Relaxed structures from a DFT study of the Σ53 (950)[001] symmetric tilt grain boundary in bcc W

They can include metastable forms and reference structures, such as a clean host or a free molecule. Learned potentials proposed many of the starting structures, and made any amorphous part.

One form of the boundary (W88), relaxed in r2SCAN:
88
Lattice="3.169 0 0 1.5845 16.3134 0 0 0 27.731" pbc="T T T"
W 2.684 1.755 0.124
W 4.207 10.987 0.524
W 1.063 3.903 0.707
W 2.657 13.141 1.152
W 2.614 6.088 1.265
W 4.315 15.273 1.753
W 1.042 8.237 1.959
W 1.177 1.175 2.251
W 2.562 10.318 2.757
W 2.62 3.314 2.916
W 4.147 12.498 3.249
W 0.969 5.499 3.314
W 2.722 7.804 4.135
W 2.915 14.73 4.066
W 2.957 0.631 4.309
W 0.765 2.974 5.434
W 2.381 5.3 5.366
W 2.297 12.213 5.408
W 3.827 9.955 5.761
W 1.858 0.722 6.503
W 2.089 7.826 6.634
W 1.924 14.862 6.82
W 0.624 5.621 7.429
W 3.706 12.721 7.52
W 2.14 3.446 7.88
W 2.145 10.545 8.071
W 0.44 1.333 8.547
W 3.719 8.416 8.76
W 3.619 15.457 9.091
W 2.149 6.241 9.485
W 2.076 13.321 9.658
W 0.531 4.069 10.079
W 3.697 11.169 10.252
W 2.08 1.933 10.686
W 2.131 9.019 10.902
W 2.067 16.088 11.254
W 3.718 6.857 11.584
W 3.664 13.942 11.833
W 2.113 4.697 12.24
W 2.104 11.792 12.416
W 0.501 2.548 12.842
W 3.713 9.627 13.028
W 2.068 0.409 13.436
W 2.141 7.463 13.716
W 2.069 14.558 13.99
W 0.546 5.327 14.389
W 3.69 12.41 14.573
W 2.096 3.173 15.017
W 2.14 10.225 15.13
W 0.438 1.04 15.619
W 3.712 8.077 15.824
W 3.577 15.138 16.117
W 2.191 5.995 16.623
W 2.133 12.999 16.782
W 0.606 3.815 17.114
W 3.785 10.815 17.179
W 1.838 1.583 17.931
W 2.032 8.509 18.001
W 1.797 15.682 18.175
W 2.373 11.013 19.232
W 2.456 4.101 19.274
W 3.989 13.34 19.299
W 0.927 6.359 19.627
W 2.895 15.591 20.369
W 2.664 8.487 20.5
W 2.83 1.451 20.685
W 4.13 10.693 21.294
W 1.047 3.592 21.385
W 2.613 12.868 21.746
W 2.608 5.768 21.936
W 4.313 14.98 22.412
W 1.035 7.898 22.625
W 1.134 0.856 22.957
W 2.605 10.072 23.351
W 2.678 2.992 23.523
W 4.223 12.244 23.944
W 1.057 5.144 24.117
W 2.674 14.38 24.552
W 2.622 7.295 24.767
W 2.686 0.226 25.12
W 1.035 9.457 25.45
W 1.089 2.372 25.698
W 2.64 11.617 26.106
W 2.649 4.521 26.281
W 4.252 13.766 26.708
W 1.04 6.686 26.893
W 2.685 15.904 27.302
W 2.613 8.85 27.581

One form of the boundary (W172), relaxed in r2SCAN:
172
Lattice="6.338 0 0 -1.5845 16.3134 0 0 0 27.1408" pbc="T T T"
W 2.948 1.564 0.098
W 6.115 1.561 0.095
W 1.258 10.729 0.49
W 4.427 10.735 0.487
W 1.351 3.737 0.782
W 4.523 3.733 0.796
W -0.35 12.933 1.039
W 2.819 12.932 1.037
W -0.2 5.841 1.507
W 2.962 5.839 1.515
W 1.359 15.061 1.719
W 4.529 15.06 1.709
W 1.367 7.988 2.035
W 4.53 8 2.023
W 1.424 0.947 2.136
W 4.591 0.944 2.14
W -0.479 10.152 2.796
W 2.71 10.165 2.775
W -0.254 3.152 2.916
W 2.864 3.189 2.932
W 1.052 12.339 3.079
W 4.224 12.344 3.081
W 4.702 5.273 3.775
W -0.005 14.631 4.142
W 0 0.621 4.185
W 3.168 0.682 4.185
W 0.007 7.565 4.184
W 3.167 7.598 4.183
W 3.169 14.632 4.217
W 1.641 5.268 4.595
W -1.05 12.345 5.288
W 2.116 12.335 5.289
W 3.48 3.185 5.435
W 0.255 3.149 5.453
W 0.472 10.15 5.586
W 3.637 10.165 5.583
W 1.747 0.938 6.23
W 4.915 0.942 6.234
W 1.808 7.999 6.346
W 4.975 7.984 6.331
W -1.362 15.055 6.659
W 1.81 15.057 6.65
W 3.377 5.837 6.85
W 0.201 5.837 6.861
W 0.35 12.928 7.333
W 3.519 12.93 7.331
W 1.818 3.729 7.572
W 4.989 3.733 7.587
W 1.912 10.732 7.885
W 5.08 10.727 7.876
W 0.223 1.559 8.275
W 3.391 1.56 8.271
W 0.285 8.606 8.469
W 3.455 8.607 8.471
W 0.25 15.679 8.841
W 3.419 15.677 8.841
W 1.844 6.47 9.087
W 5.012 6.467 9.091
W -1.31 13.518 9.451
W 1.859 13.518 9.452
W 0.253 4.338 9.72
W 3.418 4.338 9.722
W 0.279 11.349 10.044
W 3.447 11.354 10.044
W 1.836 2.181 10.369
W 5.005 2.181 10.366
W 1.861 9.22 10.679
W 5.026 9.222 10.677
W 3.418 -0.001 10.97
W -1.334 16.311 10.97
W 0.274 7.089 11.259
W 3.444 7.088 11.26
W 0.251 14.129 11.572
W 3.42 14.129 11.574
W 1.864 4.96 11.893
W 5.032 4.956 11.897
W 1.833 11.971 12.216
W 5.006 11.972 12.219
W 0.275 2.791 12.487
W 3.444 2.792 12.489
W 3.426 9.841 12.847
W 0.259 9.84 12.85
W 1.835 0.63 13.099
W 5.005 0.633 13.099
W 1.868 7.703 13.465
W 5.038 7.703 13.47
W 1.806 14.75 13.669
W -1.362 14.752 13.665
W 0.327 5.578 14.057
W 3.495 5.584 14.06
W 0.231 12.58 14.367
W 3.402 12.576 14.352
W 1.935 3.381 14.607
W 5.104 3.38 14.609
W 1.792 10.474 15.086
W 4.954 10.472 15.077
W 0.224 1.254 15.279
W 3.394 1.253 15.289
W 0.223 8.314 15.593
W 3.386 8.325 15.605
W 0.163 15.369 15.711
W 3.33 15.366 15.707
W 2.043 6.149 16.346
W 5.232 6.162 16.366
W 1.89 13.124 16.503
W 5.007 13.161 16.486
W 3.702 3.974 16.65
W 0.53 3.969 16.651
W 0.052 11.04 17.345
W 4.759 1.683 17.713
W 1.584 1.681 17.788
W 1.586 8.715 17.754
W 4.747 8.749 17.754
W 1.586 15.631 17.755
W 4.753 15.693 17.755
W 3.113 11.045 18.165
W 2.638 3.978 18.859
W 5.804 3.969 18.858
W 1.273 13.129 19.005
W 4.498 13.164 19.023
W 1.117 6.149 19.153
W 4.282 6.163 19.157
W -0.161 15.372 19.805
W 3.007 15.375 19.801
W -0.221 8.329 19.901
W 2.946 8.314 19.916
W 2.943 1.256 20.221
W 6.116 1.258 20.23
W 1.376 10.477 20.42
W 4.552 10.476 20.431
W 1.234 3.383 20.901
W 4.403 3.385 20.904
W 2.935 12.585 21.142
W -0.235 12.581 21.157
W -0.326 5.587 21.447
W 2.842 5.582 21.455
W 1.363 14.753 21.841
W 4.53 14.755 21.845
W 1.299 7.707 22.042
W 4.468 7.707 22.039
W 1.334 0.636 22.412
W 4.503 0.634 22.411
W -0.259 9.846 22.661
W 2.91 9.844 22.657
W 2.894 2.795 23.022
W 6.063 2.796 23.022
W 1.336 11.976 23.293
W 4.501 11.975 23.29
W 1.306 4.96 23.614
W 4.475 4.964 23.615
W -0.251 14.132 23.936
W 2.917 14.132 23.939
W -0.273 7.091 24.248
W 2.893 7.093 24.25
W 2.92 0.001 24.54
W 6.087 0.002 24.54
W 1.309 9.226 24.83
W 4.48 9.224 24.829
W 1.334 2.185 25.144
W 4.503 2.184 25.142
W -0.279 11.357 25.467
W 2.89 11.353 25.464
W -0.252 4.341 25.79
W 2.921 4.342 25.787
W 1.309 13.521 26.059
W 4.479 13.522 26.058
W 1.328 6.472 26.417
W 4.494 6.473 26.421
W -0.251 15.68 26.669
W 2.918 15.683 26.67
W -0.285 8.611 27.041
W 2.885 8.61 27.035

One form of the boundary (W82), relaxed in r2SCAN:
82
Lattice="3.169 0 0 1.5845 16.3134 0 0 0 25.9039" pbc="T T T"
W 0.877 2.368 0.107
W 2.453 11.533 0.281
W 2.459 4.555 0.688
W 4.044 13.722 0.849
W 0.868 6.692 1.315
W 2.459 15.909 1.527
W 2.448 8.794 1.92
W 2.46 1.75 2.222
W 4.033 10.897 2.452
W 0.887 3.93 2.818
W 2.454 13.121 2.923
W 2.487 6.078 3.484
W 4.068 15.308 3.597
W 0.853 8.163 4.233
W 0.855 1.111 4.422
W 2.416 10.29 4.687
W 2.453 3.305 4.889
W 4.019 12.561 4.939
W 1.029 5.616 5.689
W 2.563 14.871 5.689
W 0.787 3.103 6.95
W 2.365 12.398 6.941
W 3.939 10.072 7.009
W 2.334 0.757 7.24
W 2.325 7.812 7.358
W 2.217 14.939 8.178
W 0.633 5.697 8.257
W 3.892 12.727 8.948
W 2.3 3.523 9.018
W 2.315 10.497 9.285
W 0.714 1.344 9.534
W 3.885 8.397 9.752
W 3.863 15.519 10.26
W 2.288 6.302 10.422
W 2.294 13.328 10.972
W 0.707 4.147 11.105
W 3.885 11.121 11.497
W 2.293 1.967 11.697
W 2.298 9.006 12.037
W 2.289 16.118 12.364
W 0.712 6.911 12.631
W 3.877 13.945 13.059
W 2.3 4.781 13.233
W 2.295 11.758 13.64
W 0.71 2.592 13.801
W 3.886 9.622 14.267
W 2.295 0.404 14.479
W 2.305 7.519 14.872
W 2.294 14.563 15.174
W 0.721 5.416 15.404
W 3.867 12.383 15.77
W 2.299 3.193 15.874
W 2.266 10.236 16.436
W 0.685 1.005 16.549
W 3.9 8.151 17.185
W 3.899 15.202 17.374
W 2.337 6.024 17.639
W 2.301 13.008 17.841
W 0.735 3.752 17.891
W 2.191 1.442 18.641
W 3.724 10.698 18.641
W 2.389 3.915 19.893
W 3.967 13.211 19.902
W 0.815 6.242 19.961
W 2.42 15.556 20.192
W 2.429 8.501 20.31
W 2.537 1.375 21.13
W 4.12 10.617 21.209
W 0.862 3.586 21.9
W 2.453 12.79 21.97
W 2.439 5.816 22.237
W 4.04 14.969 22.486
W 0.868 7.916 22.704
W 0.891 0.794 23.212
W 2.466 10.012 23.374
W 2.459 2.985 23.924
W 4.046 12.167 24.057
W 0.869 5.193 24.449
W 2.46 14.346 24.649
W 2.456 7.308 24.989
W 2.464 0.195 25.316
W 4.042 9.403 25.583

One form of the boundary (W88), relaxed in r2SCAN:
88
Lattice="3.169 0 0 1.5845 16.3134 0 0 0 27.7567" pbc="T T T"
W 2.3 14.641 0.374
W 2.283 7.574 0.551
W 2.305 0.447 0.882
W 3.857 9.737 1.185
W 0.716 2.661 1.345
W 2.263 11.898 1.898
W 2.276 4.841 2.019
W 3.896 13.983 2.643
W 0.708 6.976 2.729
W 2.332 16.102 3.103
W 2.28 9.145 3.27
W 2.319 2.063 3.376
W 0.632 4.291 4.119
W 3.72 11.362 4.077
W 2.321 6.4 5.025
W 3.95 8.739 5.334
W 0.799 1.789 5.385
W 3.975 15.765 5.406
W 2.428 13.452 5.729
W 0.994 4.303 6.628
W 4.147 11.26 6.621
W 2.45 2.029 7.383
W 2.445 9.016 7.414
W 2.436 16.104 7.672
W 0.863 6.845 7.931
W 4.042 13.968 8.096
W 2.49 4.76 8.747
W 2.479 11.836 8.774
W 0.88 2.595 9.41
W 4.05 9.664 9.492
W 2.455 0.384 9.882
W 2.462 7.509 10.135
W 2.459 14.57 10.371
W 0.881 5.363 10.832
W 4.046 12.434 10.95
W 2.465 3.192 11.505
W 2.463 10.285 11.621
W 0.875 1.038 12.06
W 0.887 8.125 12.276
W 4.042 15.202 12.572
W 2.47 5.97 12.952
W 2.458 13.045 13.118
W 0.878 3.812 13.639
W 4.05 10.881 13.764
W 2.454 1.672 14.252
W 2.471 8.74 14.429
W 2.448 15.867 14.76
W 0.896 6.576 15.063
W 4.037 13.653 15.223
W 2.49 4.415 15.776
W 2.477 11.472 15.897
W 0.858 2.331 16.522
W 4.045 9.337 16.607
W 2.421 0.211 16.981
W 2.474 7.169 17.148
W 2.434 14.25 17.254
W 1.034 4.952 17.955
W 4.121 12.022 17.997
W 2.433 9.914 18.903
W 0.804 7.574 19.213
W 0.779 0.548 19.284
W 3.954 14.524 19.263
W 2.326 2.862 19.608
W 0.607 5.054 20.5
W 3.76 12.01 20.506
W 2.308 7.297 21.293
W 2.303 14.284 21.261
W 2.317 0.209 21.55
W 3.89 9.468 21.809
W 0.712 2.345 21.975
W 2.264 11.553 22.625
W 2.275 4.477 22.652
W 3.873 13.719 23.289
W 0.703 6.649 23.371
W 2.299 15.929 23.76
W 2.292 8.805 24.013
W 2.295 1.744 24.25
W 3.873 10.95 24.71
W 0.707 3.88 24.828
W 2.289 13.121 25.383
W 2.29 6.028 25.499
W 3.879 15.276 25.938
W 3.867 8.188 26.154
W 0.712 1.111 26.45
W 2.284 10.344 26.83
W 2.296 3.268 26.996
W 3.876 12.501 27.517
W 0.703 5.433 27.643

The cleaved cell (W88), relaxed in r2SCAN:
88
Lattice="3.169 0 0 1.5845 16.3134 0 0 0 40.731" pbc="T T F"
W 3.685 7.063 6.716
W 2.099 5.055 7.212
W 2.101 12.002 7.575
W 0.513 2.911 7.822
W 3.684 10.012 8.045
W 2.094 0.755 8.425
W 2.102 7.81 8.642
W 2.097 14.904 8.956
W 3.685 5.638 9.323
W 3.681 12.755 9.524
W 2.098 3.485 9.91
W 2.102 10.558 10.185
W 0.51 1.333 10.507
W 3.688 8.404 10.809
W 3.676 15.499 11.091
W 2.104 6.253 11.46
W 2.098 13.344 11.707
W 0.514 4.103 12.08
W 3.686 11.198 12.314
W 2.091 1.962 12.683
W 2.107 9.03 12.953
W 2.085 16.129 13.268
W 3.693 6.868 13.595
W 3.67 13.982 13.856
W 2.101 4.725 14.255
W 2.104 11.817 14.468
W 0.502 2.577 14.849
W 3.701 9.647 15.066
W 2.075 0.443 15.454
W 2.125 7.483 15.744
W 2.074 14.59 16.013
W 0.538 5.348 16.412
W 3.688 12.44 16.605
W 2.091 3.2 17.037
W 2.133 10.247 17.168
W 0.436 1.068 17.636
W 3.702 8.097 17.854
W 3.576 15.169 18.136
W 2.181 6.018 18.65
W 2.134 13.03 18.815
W 0.599 3.839 19.14
W 3.783 10.845 19.209
W 1.84 1.606 19.944
W 2.024 8.534 20.036
W 1.796 15.714 20.193
W 2.451 4.124 21.31
W 2.376 11.028 21.262
W 4 13.359 21.345
W 0.927 6.369 21.662
W 2.895 15.618 22.386
W 2.671 8.49 22.533
W 2.83 1.48 22.711
W 4.137 10.691 23.32
W 1.047 3.617 23.429
W 2.611 12.877 23.757
W 2.612 5.784 23.989
W 4.312 14.999 24.424
W 1.039 7.903 24.673
W 1.133 0.882 24.976
W 2.615 10.07 25.376
W 2.678 3.019 25.57
W 4.229 12.251 25.952
W 1.06 5.16 26.18
W 2.672 14.401 26.55
W 2.634 7.302 26.83
W 2.679 0.255 27.131
W 1.05 9.451 27.492
W 1.08 2.4 27.741
W 2.649 11.621 28.093
W 2.656 4.545 28.354
W 4.246 13.778 28.693
W 1.062 6.679 28.987
W 2.665 15.938 29.285
W 2.646 8.83 29.643
W 2.663 1.769 29.903
W 4.236 10.988 30.25
W 1.07 3.915 30.509
W 2.656 13.151 30.855
W 2.652 6.093 31.168
W 4.245 15.318 31.421
W 1.067 8.239 31.775
W 1.072 1.178 32.083
W 2.651 10.402 32.323
W 2.657 3.373 32.664
W 4.239 12.584 32.927
W 1.069 5.365 33.125
W 2.655 14.738 33.535
W 2.659 0.439 34.015

The cleaved cell (W88), relaxed in r2SCAN:
88
Lattice="3.169 0 0 1.5845 16.3134 0 0 0 40.731" pbc="T T F"
W 2.12 4.943 7.02
W 2.122 12.019 7.279
W 0.533 2.933 7.507
W 3.706 10.009 7.78
W 2.116 0.79 8.117
W 2.122 7.851 8.357
W 2.119 14.938 8.661
W 3.705 5.671 8.951
W 3.703 12.765 9.21
W 2.119 3.501 9.63
W 2.123 10.578 9.892
W 0.53 1.354 10.203
W 3.708 8.413 10.467
W 3.697 15.511 10.783
W 2.125 6.259 11.138
W 2.117 13.361 11.398
W 0.534 4.126 11.766
W 3.707 11.209 12.009
W 2.111 1.975 12.38
W 2.127 9.036 12.634
W 2.105 16.142 12.96
W 3.711 6.889 13.275
W 3.689 13.996 13.547
W 2.12 4.739 13.942
W 2.121 11.83 14.155
W 0.52 2.595 14.539
W 3.72 9.658 14.753
W 2.091 0.456 15.143
W 2.145 7.493 15.43
W 2.089 14.602 15.702
W 0.555 5.363 16.096
W 3.707 12.45 16.297
W 2.107 3.212 16.725
W 2.149 10.255 16.854
W 0.446 1.081 17.327
W 3.717 8.107 17.542
W 3.586 15.179 17.82
W 2.2 6.026 18.342
W 2.15 13.04 18.503
W 0.613 3.85 18.824
W 3.8 10.854 18.897
W 1.836 1.608 19.642
W 2.036 8.539 19.726
W 1.796 15.709 19.879
W 2.39 11.029 20.947
W 2.469 4.106 20.995
W 4.03 13.348 21.068
W 0.928 6.36 21.343
W 2.897 15.603 22.072
W 2.675 8.476 22.225
W 2.829 1.461 22.403
W 4.148 10.668 23.005
W 1.054 3.597 23.109
W 2.622 12.857 23.454
W 2.619 5.76 23.666
W 4.317 14.976 24.112
W 1.047 7.88 24.355
W 1.135 0.858 24.666
W 2.622 10.05 25.061
W 2.685 2.994 25.253
W 4.234 12.227 25.642
W 1.069 5.138 25.862
W 2.676 14.376 26.244
W 2.641 7.273 26.508
W 2.684 0.228 26.817
W 1.054 9.433 27.172
W 1.085 2.378 27.434
W 2.653 11.596 27.791
W 2.66 4.513 28.033
W 4.25 13.752 28.385
W 1.066 6.659 28.666
W 2.669 15.915 28.981
W 2.652 8.808 29.306
W 2.668 1.739 29.583
W 1.071 10.96 29.952
W 1.075 3.884 30.224
W 2.66 13.126 30.545
W 2.657 6.038 30.798
W 4.248 15.282 31.114
W 1.071 8.212 31.49
W 1.076 1.145 31.778
W 2.657 10.387 32.061
W 2.662 3.32 32.347
W 4.244 12.561 32.625
W 1.072 5.468 32.916
W 2.659 14.713 33.23
W 2.657 7.477 33.422
W 2.661 0.417 33.711
